Relaxed structures: Pnma Ca2Ge(011) on I-42d CuGaS2(110)

1 cell of Ca2Ge(011) on 2 of CuGaS2(110), with [100] along [1-10]; the film is strained by +2.5% and −1.5% in the plane and −0.4% along its normal. The learned potential PET-MAD placed the film on the substrate, for up to three pairs of terminations. DFT then relaxed up to 6 Å on each side of the interface, with the rest of the substrate held and the rest of the film rigid, and the same atoms of each slab alone.

The strained slab of Pnma Ca2Ge(011) alone (48 Ca and 24 Ge atoms), relaxed in r2SCAN+rVV10:
72
Lattice="4.3727 6.0972 0 -8.5019 6.0972 0 0 0 38.4" pbc="T T F"
Ca 1.065 4.41 7.155
Ca -1.687 9.548 7.155
Ca -2.43 4.542 7.841
Ca -7.304 6.72 7.841
Ge -0.509 6.917 8.119
Ge -4.566 10.237 8.119
Ge -0.443 2.749 9.185
Ge -4.97 5.412 9.185
Ca 2.266 6.425 9.292
Ca -3.21 7.765 9.293
Ca 0.126 8.943 10.498
Ca -6.282 8.987 10.497
Ca -0.899 5.3 10.966
Ca -3.158 11.125 10.967
Ca -0.817 1.903 12.106
Ca -4.289 6.04 12.107
Ge 1.927 5.385 12.253
Ge -2.328 8.424 12.252
Ge -2.572 3.975 13.435
Ge -6.812 7.035 13.436
Ca 0.212 7.469 13.592
Ca -4.865 9.374 13.589
Ca 0.304 4.062 14.668
Ca -1.597 10.368 14.671
Ca 3.433 6.446 15.257
Ca -2.846 6.66 15.256
Ca -2.749 3.253 16.334
Ca -6.177 7.444 16.335
Ge 0.03 6.745 16.489
Ge -4.225 9.784 16.488
Ge -0.207 2.298 17.672
Ge -4.469 5.336 17.671
Ca 1.74 4.638 17.825
Ca -1.685 8.83 17.828
Ca -1.593 5.422 18.904
Ca -3.494 11.729 18.906
Ca 1.536 7.806 19.493
Ca -4.744 8.021 19.491
Ca 0.428 2.707 20.57
Ca -4.647 4.614 20.57
Ge 2.379 5.048 20.723
Ge -1.867 8.106 20.724
Ge -2.105 3.659 21.908
Ge -6.366 6.696 21.907
Ca -0.157 5.998 22.061
Ca -3.582 10.19 22.064
Ca -3.49 6.783 23.139
Ca 3.111 6.992 23.142
Ca 1.861 3.284 23.727
Ca -0.361 9.167 23.729
Ca -1.469 4.068 24.806
Ca -6.544 5.975 24.806
Ge 0.482 6.408 24.959
Ge -3.765 9.467 24.96
Ge 0.239 1.96 26.142
Ge -4.002 5.019 26.143
Ca 3.022 5.454 26.299
Ca -2.054 7.359 26.297
Ca -3.177 2.316 27.433
Ca -5.441 8.139 27.434
Ca -0.046 4.432 27.898
Ca -2.066 10.593 27.893
Ca -0.089 0.907 29.12
Ca -3.116 5.665 29.116
Ge 2.598 4.603 29.203
Ge -1.381 8.033 29.198
Ge -1.762 3.193 30.304
Ge -5.812 6.513 30.309
Ca 0.964 6.743 30.547
Ca -3.928 8.889 30.544
Ca 1.103 2.948 31.279
Ca -4.662 3.876 31.273
